Relaxed surfaces of BrK2N3 (R-3m)

Miller indices refer to the conventional cell with roughly a = 4.4 Å, c = 27.3 Å. A slab's termination, or an adsorbate's site, needn't be the most stable one. Unless it was free, the lattice is the bulk crystal's, which may come from another functional.

A (10-14) slab (5 Br, 10 K and 15 N atoms), relaxed in r2SCAN:
30
Lattice="4.4185 0 0 0 10.5449 0 0 0 30.0942" pbc="T T F"
Br 0 6.569 8.3
K 2.209 8.916 8.538
K 2.209 4.242 8.571
N 0 2.503 8.718
N 0 0.152 8.817
N 0 1.329 8.759
N 2.209 4.489 11.424
K 0 6.287 11.636
Br 2.209 8.649 11.724
K 0 0.481 11.815
N 2.209 3.382 11.823
N 2.209 2.276 12.223
N 0 6.349 14.572
K 2.209 8.177 14.942
Br 0 0 15.047
N 0 5.272 15.047
K 2.209 2.368 15.152
N 0 4.196 15.522
N 2.209 8.269 17.872
N 2.209 7.163 18.272
K 0 10.064 18.279
Br 2.209 1.896 18.37
K 0 4.257 18.458
N 2.209 6.056 18.671
N 0 9.216 21.335
N 0 10.393 21.277
N 0 8.042 21.377
K 2.209 6.303 21.523
K 2.209 1.629 21.556
Br 0 3.976 21.794

A (11-20) slab (5 Br, 10 K and 15 N atoms), relaxed in r2SCAN:
30
Lattice="7.653 0 0 2.551 9.2285 0 0 0 24.3969" pbc="T T F"
Br 0 0 7.651
K 2.407 2.003 7.982
K 7.797 7.225 7.982
N 4.521 3.593 8.297
N 5.102 4.614 8.292
N 5.683 5.635 8.297
Br 3.827 0 9.993
K 6.325 2.029 9.965
N 1.156 3.445 10.045
N 1.276 4.614 10.044
N 9.048 5.784 10.045
K 3.879 7.199 9.965
Br 0 0 12.198
K 2.546 2.057 12.198
N 5.088 3.437 12.198
N 5.102 4.614 12.198
N 5.116 5.791 12.198
K 7.658 7.172 12.198
Br 3.827 0 14.404
K 6.325 2.029 14.432
N 1.156 3.445 14.352
N 1.276 4.614 14.353
N 9.048 5.784 14.352
K 3.879 7.199 14.432
N 4.521 3.593 16.1
N 5.102 4.614 16.105
N 5.683 5.635 16.1
K 2.407 2.003 16.415
K 7.797 7.225 16.415
Br 0 0 16.746

A (10-11) slab (8 Br, 16 K and 24 N atoms), relaxed in r2SCAN:
48
Lattice="8.8369 0 0 -2.2092 9.3162 0 0 0 30.7219" pbc="T T F"
Br 6.582 9.13 7.751
K 2.038 1.916 8.77
K 6.759 1.945 8.799
N 4.394 3.331 9.509
N -0.006 3.481 9.79
N 4.385 4.436 9.93
N 0.011 4.612 10.131
N 4.377 5.522 10.37
N 0.027 5.728 10.482
K 6.599 7.441 10.553
K 2.256 7.289 10.969
Br 2.268 0.337 11.522
Br 6.586 0.339 11.563
K 4.421 2.634 12.464
K 0.003 2.541 12.56
N 6.641 4.195 13.417
N 6.623 5.372 13.444
N 2.201 4.148 13.491
N 6.603 6.547 13.474
N 2.211 5.32 13.596
N 2.222 6.492 13.703
K -0.025 8.139 14.427
K 4.439 8.133 14.503
Br 4.412 1.061 15.309
Br 0.007 1.035 15.413
K 6.608 3.279 16.219
K 2.235 3.273 16.295
N -0.013 4.92 17.019
N -0.002 6.092 17.126
N 4.443 4.865 17.248
N 0.008 7.264 17.231
N 4.423 6.039 17.278
N 4.405 7.217 17.304
K 2.206 8.87 18.162
K 6.625 8.778 18.258
Br 2.151 1.758 19.2
Br 6.669 1.757 19.159
K -0.047 4.123 19.753
K 4.447 3.971 20.168
N 2.182 5.684 20.24
N 6.669 5.89 20.352
N 2.199 6.8 20.591
N 6.661 6.976 20.792
N 2.216 7.931 20.932
N 6.652 8.081 21.213
K 6.496 0.15 21.923
K 2.38 0.179 21.952
Br 4.464 2.282 22.971

A (10-17) slab (10 Br, 20 K and 30 N atoms), relaxed in r2SCAN:
60
Lattice="8.8369 0 0 -2.2092 12.8407 0 0 0 29.3104" pbc="T T F"
Br 6.613 12.513 7.642
K -0.122 10.425 8.505
K 4.518 10.419 8.508
N 2.194 8.914 8.874
N 6.618 8.813 9.213
N 2.192 7.863 9.402
N 6.633 7.707 9.609
N 2.191 6.813 9.935
N 6.647 6.604 10.019
K 0.018 4.844 10.109
K 4.392 4.91 10.122
Br 2.251 2.607 10.535
Br 6.577 2.616 10.53
K -0.011 0.354 10.813
N 0.075 11.361 11.173
N 4.335 11.353 11.179
K 4.42 0.405 11.266
N 4.368 10.445 11.927
N 0.047 10.454 11.923
N 0.019 9.549 12.673
N 4.402 9.539 12.676
K 2.204 7.647 12.781
K 6.632 7.67 12.791
Br 0.004 5.329 13.302
Br 4.413 5.333 13.307
N -0.006 1.09 13.757
K 2.197 2.986 13.775
K 6.636 2.996 13.764
N 4.419 1.149 14.009
N -0.003 0.203 14.527
N 4.422 0.26 14.783
N 6.627 12.155 15.301
K 0.012 10.317 15.535
K 4.41 10.307 15.546
N 2.215 12.213 15.554
Br 2.205 7.975 16.008
Br 6.633 7.971 16.003
K 4.414 5.633 16.52
K 0.005 5.656 16.529
N 2.19 3.755 16.637
N 6.644 3.765 16.635
N 2.162 2.849 17.388
N 6.678 2.859 17.384
K -0.002 0.057 18.045
N 2.134 1.942 18.137
N 6.711 1.95 18.132
K 4.429 0.109 18.497
Br -0.042 10.696 18.776
Br 4.469 10.687 18.781
K 6.654 8.393 19.188
K 2.191 8.459 19.201
N 4.399 6.699 19.291
N 0.018 6.49 19.375
N 4.414 5.596 19.701
N 0.017 5.44 19.909
N 4.428 4.491 20.097
N 0.015 4.39 20.436
K 2.332 2.879 20.805
K 6.528 2.884 20.802
Br 4.433 0.79 21.668

A (10-14) slab (3 Br, 6 K and 9 N atoms), relaxed in RPBE:
18
Lattice="4.6465 0 0 0 10.9385 0 0 0 23.7422" pbc="T T F"
Br 0 6.922 8.239
N 0 2.646 8.314
K 2.323 4.47 8.376
N 0 1.49 8.584
K 2.323 9.367 8.574
N 0 0.328 8.864
N 2.323 4.593 11.409
K 0 6.492 11.707
N 2.323 3.495 11.871
Br 2.323 8.965 11.871
K 0 0.499 12.035
N 2.323 2.398 12.334
N 0 6.663 14.878
N 0 5.501 15.159
K 2.323 8.562 15.168
K 2.323 2.521 15.367
N 0 4.345 15.428
Br 0 0.069 15.503

A (10-14) slab with H added as an adsorbate (6 Br, 1 H, 12 K and 18 N atoms, net moment 1 μB), relaxed in RPBE with the first 24 atoms held:
37
Lattice="9.2931 0 0 0 10.9385 0 0 0 23.7422" pbc="T T F"
Br 0 6.922 6.989
Br 4.647 6.922 6.989
N 0 2.646 7.064
N 4.647 2.646 7.064
K 2.323 4.47 7.126
K 6.97 4.47 7.126
N 0 1.49 7.334
N 4.647 1.49 7.334
K 2.323 9.367 7.324
K 6.97 9.367 7.324
N 0 0.328 7.614
N 4.647 0.328 7.614
N 2.323 4.593 10.159
N 6.97 4.593 10.159
K 0 6.492 10.457
K 4.647 6.492 10.457
N 2.323 3.495 10.621
N 6.97 3.495 10.621
Br 2.323 8.965 10.621
Br 6.97 8.965 10.621
K 0 0.499 10.785
K 4.647 0.499 10.785
N 2.323 2.398 11.084
N 6.97 2.398 11.084
N 0.028 6.457 13.526
N 4.641 6.733 13.653
N 4.642 5.565 13.904
K 2.332 8.59 13.918
K 6.957 8.597 13.925
K 2.304 2.631 14.088
K 6.979 2.618 14.084
N 4.64 4.401 14.14
Br -0.001 0.11 14.244
Br 4.644 0.129 14.243
N 9.285 5.827 14.564
N 0.03 4.502 14.803
H 9.279 4.449 15.832

A (10-14) slab (6 Br, 12 K and 18 N atoms), relaxed in RPBE with the first 24 atoms held:
36
Lattice="9.2931 0 0 0 10.9385 0 0 0 23.7422" pbc="T T F"
Br 0 6.922 6.989
Br 4.647 6.922 6.989
N 0 2.646 7.064
N 4.647 2.646 7.064
K 2.323 4.47 7.126
K 6.97 4.47 7.126
N 0 1.49 7.334
N 4.647 1.49 7.334
K 2.323 9.367 7.324
K 6.97 9.367 7.324
N 0 0.328 7.614
N 4.647 0.328 7.614
N 2.323 4.593 10.159
N 6.97 4.593 10.159
K 0 6.492 10.457
K 4.647 6.492 10.457
N 2.323 3.495 10.621
N 6.97 3.495 10.621
Br 2.323 8.965 10.621
Br 6.97 8.965 10.621
K 0 0.499 10.785
K 4.647 0.499 10.785
N 2.323 2.398 11.084
N 6.97 2.398 11.084
N 0.001 6.667 13.639
N 4.647 6.665 13.633
N 0 5.506 13.925
N 4.647 5.505 13.918
K 2.324 8.568 13.922
K 6.969 8.568 13.922
K 2.324 2.528 14.12
K 6.969 2.528 14.12
Br 0 0.075 14.243
N 4.646 4.349 14.192
N 9.292 4.35 14.199
Br 4.646 0.075 14.254
